Relaxed structures from a DFT study of SiI4 adsorbed on Ni-terminated δ-Ni2Si(100) (axes b < a < c)

They can include metastable forms and reference structures, such as a clean host or a free molecule. Learned potentials proposed many of the starting structures, and made any amorphous part.

A slab (I4Ni48Si25), relaxed in rev-vdW-DF2 with the first 32 atoms held:
77
Lattice="10.2355 0 0 -0.551 10.2207 0 0 0 25" pbc="T T F"
Ni 0.311 1.679 6
Ni 7.85 4.234 6
Ni 5.154 6.789 6
Ni 2.457 9.344 6
Ni 4.737 0.949 6.646
Ni 2.041 3.504 6.646
Ni 9.58 6.059 6.646
Ni 6.883 8.614 6.646
Si 9.008 0.055 6.872
Si 6.311 2.61 6.872
Si 3.615 5.165 6.872
Si 0.918 7.72 6.872
Si 2.542 1.332 7.232
Si -0.155 3.887 7.232
Si 7.384 6.443 7.232
Si 4.687 8.998 7.232
Ni 8.507 2.226 7.459
Ni 5.81 4.782 7.459
Ni 3.114 7.337 7.459
Ni 0.417 9.892 7.459
Ni 6.777 0.401 8.104
Ni 4.081 2.956 8.104
Ni 1.384 5.511 8.104
Ni 8.923 8.067 8.104
Ni 0.762 2.154 8.508
Ni 8.3 4.709 8.508
Ni 5.604 7.264 8.508
Ni 2.907 9.819 8.508
Ni 9.268 0.329 9.154
Ni 6.571 2.884 9.154
Ni 3.874 5.439 9.154
Ni 1.178 7.994 9.154
Si 4.999 1.224 9.349
Si 2.311 3.774 9.314
Si 9.835 6.338 9.303
Si 7.139 8.892 9.338
Si 3.353 7.587 9.732
Si 8.737 2.473 9.789
Si 6.026 5.026 9.801
Si 0.644 10.126 9.786
Ni 2.776 1.57 9.919
Ni 0.103 4.156 9.888
Ni 7.604 6.685 9.913
Ni 4.926 9.247 9.921
Ni 7.188 0.846 10.532
Ni 4.509 3.378 10.537
Ni 9.305 8.501 10.567
Ni 1.885 6.005 10.66
Ni 0.349 1.724 11.046
Ni 2.509 9.308 11.036
Ni 7.875 4.265 11.056
Ni 5.078 6.829 11.087
Ni 2.026 3.487 11.53
Ni 9.551 6.028 11.517
Ni 4.702 0.919 11.581
Ni 6.862 8.555 11.568
Si 0.856 7.633 12.106
Ni 8.469 2.18 12.228
Si -0.194 3.848 12.171
Ni 5.773 4.755 12.225
Si 3.534 5.122 12.236
Si 7.375 6.414 12.245
Si 4.681 8.976 12.23
Ni 0.404 9.863 12.178
Si 8.387 10.188 12.211
Si 2.522 1.314 12.251
Si 6.232 2.533 12.305
Ni 3.072 7.347 12.603
Ni 6.745 0.346 12.884
Ni 4.023 2.931 12.89
Ni 1.293 5.419 12.98
Ni 8.922 8.017 12.969
I 3.205 8.288 15.003
I 1.109 4.844 15.421
I 9.105 8.284 15.463
Si 1.134 7.266 16.239
I 1.282 7.465 18.716

A slab (I4Ni48Si25), relaxed in rev-vdW-DF2 with the first 32 atoms held:
77
Lattice="10.2355 0 0 -0.551 10.2207 0 0 0 25" pbc="T T F"
Ni 0.311 1.679 6
Ni 7.85 4.234 6
Ni 5.154 6.789 6
Ni 2.457 9.344 6
Ni 4.737 0.949 6.646
Ni 2.041 3.504 6.646
Ni 9.58 6.059 6.646
Ni 6.883 8.614 6.646
Si 9.008 0.055 6.872
Si 6.311 2.61 6.872
Si 3.615 5.165 6.872
Si 0.918 7.72 6.872
Si 2.542 1.332 7.232
Si -0.155 3.887 7.232
Si 7.384 6.443 7.232
Si 4.687 8.998 7.232
Ni 8.507 2.226 7.459
Ni 5.81 4.782 7.459
Ni 3.114 7.337 7.459
Ni 0.417 9.892 7.459
Ni 6.777 0.401 8.104
Ni 4.081 2.956 8.104
Ni 1.384 5.511 8.104
Ni 8.923 8.067 8.104
Ni 0.762 2.154 8.508
Ni 8.3 4.709 8.508
Ni 5.604 7.264 8.508
Ni 2.907 9.819 8.508
Ni 9.268 0.329 9.154
Ni 6.571 2.884 9.154
Ni 3.874 5.439 9.154
Ni 1.178 7.994 9.154
Si 4.997 1.223 9.305
Si 2.295 3.784 9.328
Si 9.837 6.331 9.342
Si 7.149 8.883 9.328
Si 8.73 2.459 9.791
Si 6.03 5.017 9.791
Si 3.34 7.574 9.789
Si 0.641 10.131 9.789
Ni 2.776 1.584 9.895
Ni 0.075 4.132 9.924
Ni 7.616 6.686 9.924
Ni 4.926 9.245 9.895
Ni 1.799 5.963 10.537
Ni 9.351 8.505 10.537
Ni 7.196 0.82 10.582
Ni 4.476 3.397 10.582
Ni 7.882 4.268 11.041
Ni 2.49 9.379 11.035
Ni 0.354 1.712 11.053
Ni 5.185 6.833 11.053
Ni 4.72 0.931 11.524
Ni 2.023 3.478 11.555
Ni 9.55 6.028 11.571
Ni 6.858 8.595 11.555
Si 2.541 1.314 12.203
Ni 8.492 2.199 12.223
Si 6.25 2.546 12.166
Ni 5.784 4.765 12.223
Si 3.541 5.091 12.236
Si 0.843 7.641 12.242
Si 4.669 8.995 12.203
Si 8.387 10.197 12.236
Si -0.166 3.868 12.255
Si 7.366 6.43 12.255
Ni 3.084 7.312 12.252
Ni 0.394 9.861 12.252
Ni 1.344 5.471 12.892
Ni 8.885 8.025 12.892
Ni 6.727 0.378 12.974
Ni 4.06 2.905 12.974
I 2.439 9.321 15.184
I 6.902 0.279 15.464
I 3.951 3.073 15.464
Si 4.521 0.718 16.309
I 4.527 0.725 18.788

A slab (I4Ni48Si25), relaxed in rev-vdW-DF2 with the first 32 atoms held:
77
Lattice="10.2355 0 0 -0.551 10.2207 0 0 0 25" pbc="T T F"
Ni 0.311 1.679 6
Ni 7.85 4.234 6
Ni 5.154 6.789 6
Ni 2.457 9.344 6
Ni 4.737 0.949 6.646
Ni 2.041 3.504 6.646
Ni 9.58 6.059 6.646
Ni 6.883 8.614 6.646
Si 9.008 0.055 6.872
Si 6.311 2.61 6.872
Si 3.615 5.165 6.872
Si 0.918 7.72 6.872
Si 2.542 1.332 7.232
Si -0.155 3.887 7.232
Si 7.384 6.443 7.232
Si 4.687 8.998 7.232
Ni 8.507 2.226 7.459
Ni 5.81 4.782 7.459
Ni 3.114 7.337 7.459
Ni 0.417 9.892 7.459
Ni 6.777 0.401 8.104
Ni 4.081 2.956 8.104
Ni 1.384 5.511 8.104
Ni 8.923 8.067 8.104
Ni 0.762 2.154 8.508
Ni 8.3 4.709 8.508
Ni 5.604 7.264 8.508
Ni 2.907 9.819 8.508
Ni 9.268 0.329 9.154
Ni 6.571 2.884 9.154
Ni 3.874 5.439 9.154
Ni 1.178 7.994 9.154
Si 4.994 1.226 9.326
Si 2.296 3.78 9.344
Si 9.85 6.329 9.318
Si 7.14 8.891 9.302
Si 8.745 2.47 9.77
Si 6.048 5.032 9.787
Si 3.339 7.58 9.793
Si 0.648 10.14 9.765
Ni 2.773 1.581 9.906
Ni 0.078 4.126 9.921
Ni 7.639 6.709 9.896
Ni 4.923 9.252 9.905
Ni 4.468 3.415 10.522
Ni 1.809 5.932 10.536
Ni 7.221 0.882 10.581
Ni 9.413 8.531 10.643
Ni 2.43 9.382 11.046
Ni 0.282 1.647 11.064
Ni 7.877 4.191 11.075
Ni 5.192 6.837 11.051
Ni 9.535 6.01 11.528
Ni 6.854 8.603 11.52
Ni 4.718 0.885 11.551
Ni 1.987 3.455 11.575
Si 6.241 2.535 12.111
Si 8.405 10.18 12.118
Si 2.526 1.307 12.213
Ni 5.756 4.746 12.208
Si 7.339 6.399 12.185
Ni 3.074 7.3 12.207
Si 0.828 7.64 12.208
Si 4.669 8.969 12.242
Si -0.187 3.843 12.253
Si 3.517 5.075 12.293
Ni 8.49 2.178 12.476
Ni 0.396 9.868 12.511
Ni 4.058 2.893 12.859
Ni 1.314 5.471 12.882
Ni 6.75 0.341 12.981
Ni 8.826 7.968 12.97
I 7.776 1.633 14.918
I 1.591 0.088 14.966
I 8.497 7.423 15.397
Si 9.418 9.526 16.838
I 0.783 8.272 18.357

A slab (I4Ni48Si25), relaxed in rev-vdW-DF2 with the first 32 atoms held:
77
Lattice="10.2355 0 0 -0.551 10.2207 0 0 0 25" pbc="T T F"
Ni 0.311 1.679 6
Ni 7.85 4.234 6
Ni 5.154 6.789 6
Ni 2.457 9.344 6
Ni 4.737 0.949 6.646
Ni 2.041 3.504 6.646
Ni 9.58 6.059 6.646
Ni 6.883 8.614 6.646
Si 9.008 0.055 6.872
Si 6.311 2.61 6.872
Si 3.615 5.165 6.872
Si 0.918 7.72 6.872
Si 2.542 1.332 7.232
Si -0.155 3.887 7.232
Si 7.384 6.443 7.232
Si 4.687 8.998 7.232
Ni 8.507 2.226 7.459
Ni 5.81 4.782 7.459
Ni 3.114 7.337 7.459
Ni 0.417 9.892 7.459
Ni 6.777 0.401 8.104
Ni 4.081 2.956 8.104
Ni 1.384 5.511 8.104
Ni 8.923 8.067 8.104
Ni 0.762 2.154 8.508
Ni 8.3 4.709 8.508
Ni 5.604 7.264 8.508
Ni 2.907 9.819 8.508
Ni 9.268 0.329 9.154
Ni 6.571 2.884 9.154
Ni 3.874 5.439 9.154
Ni 1.178 7.994 9.154
Si 4.988 1.225 9.331
Si 2.309 3.772 9.343
Si 9.837 6.329 9.29
Si 7.136 8.884 9.326
Si 8.744 2.483 9.767
Si 6.035 5.028 9.785
Si 3.349 7.569 9.796
Si 0.657 10.142 9.779
Ni 2.778 1.577 9.926
Ni 0.093 4.14 9.885
Ni 7.626 6.699 9.91
Ni 4.927 9.254 9.918
Ni 4.471 3.416 10.534
Ni 7.204 0.888 10.558
Ni 1.811 5.905 10.582
Ni 9.387 8.526 10.579
Ni 0.299 1.685 11.043
Ni 7.882 4.237 11.05
Ni 5.22 6.852 11.037
Ni 2.462 9.371 11.044
Ni 9.55 6.072 11.509
Ni 4.724 0.89 11.562
Ni 2.006 3.465 11.577
Ni 6.894 8.588 11.572
Si 8.959 0.033 11.982
Si 6.239 2.55 12.102
Si 0.9 7.666 12.064
Si -0.188 3.86 12.166
Ni 5.745 4.751 12.214
Si 7.356 6.387 12.237
Ni 3.119 7.29 12.214
Si 2.542 1.312 12.257
Si 4.707 8.97 12.262
Ni 8.487 2.217 12.44
Si 3.502 5.066 12.372
Ni 0.414 9.905 12.402
Ni 4.066 2.891 12.885
Ni 6.775 0.365 12.965
Ni 1.275 5.483 12.955
Ni 8.953 8.119 13.028
Si 8.238 6.592 14.45
I 7.72 1.75 14.879
I -0.013 9.353 14.871
I 0.095 5.246 15.251
I 6.814 6.944 16.432

A slab (I4Ni48Si25), relaxed in rev-vdW-DF2 with the first 32 atoms held:
77
Lattice="10.2355 0 0 -0.551 10.2207 0 0 0 25" pbc="T T F"
Ni 0.311 1.679 6
Ni 7.85 4.234 6
Ni 5.154 6.789 6
Ni 2.457 9.344 6
Ni 4.737 0.949 6.646
Ni 2.041 3.504 6.646
Ni 9.58 6.059 6.646
Ni 6.883 8.614 6.646
Si 9.008 0.055 6.872
Si 6.311 2.61 6.872
Si 3.615 5.165 6.872
Si 0.918 7.72 6.872
Si 2.542 1.332 7.232
Si -0.155 3.887 7.232
Si 7.384 6.443 7.232
Si 4.687 8.998 7.232
Ni 8.507 2.226 7.459
Ni 5.81 4.782 7.459
Ni 3.114 7.337 7.459
Ni 0.417 9.892 7.459
Ni 6.777 0.401 8.104
Ni 4.081 2.956 8.104
Ni 1.384 5.511 8.104
Ni 8.923 8.067 8.104
Ni 0.762 2.154 8.508
Ni 8.3 4.709 8.508
Ni 5.604 7.264 8.508
Ni 2.907 9.819 8.508
Ni 9.268 0.329 9.154
Ni 6.571 2.884 9.154
Ni 3.874 5.439 9.154
Ni 1.178 7.994 9.154
Si 4.992 1.227 9.328
Si 2.3 3.777 9.35
Si 9.844 6.328 9.327
Si 7.142 8.888 9.313
Si 8.729 2.462 9.787
Si 6.034 5.021 9.79
Si 3.34 7.573 9.79
Si 0.64 10.126 9.787
Ni 2.775 1.579 9.925
Ni 0.079 4.133 9.925
Ni 7.62 6.687 9.904
Ni 4.919 9.246 9.904
Ni 4.492 3.407 10.537
Ni 1.812 5.947 10.537
Ni 7.175 0.837 10.578
Ni 9.337 8.488 10.578
Ni 0.354 1.724 11.03
Ni 7.885 4.276 11.047
Ni 2.497 9.381 11.047
Ni 5.188 6.825 11.052
Ni 6.856 8.586 11.534
Ni 4.722 0.923 11.555
Ni 2.021 3.483 11.585
Ni 9.555 6.042 11.554
Si 8.387 10.201 12.149
Ni 8.491 2.205 12.213
Si 6.249 2.543 12.21
Ni 5.781 4.755 12.233
Si 7.367 6.431 12.219
Ni 3.089 7.307 12.233
Si 0.855 7.654 12.211
Si 4.677 8.98 12.22
Ni 0.396 9.875 12.214
Si 2.535 1.315 12.252
Si -0.171 3.88 12.252
Si 3.544 5.09 12.304
Ni 4.052 2.907 12.897
Ni 1.337 5.481 12.897
Ni 6.746 0.363 12.966
Ni 8.887 8.033 12.965
I 6.564 0.442 15.463
I 0.254 1.597 15.491
I 8.969 7.847 15.462
Si 8.341 10.146 16.356
I 8.27 10.071 18.822
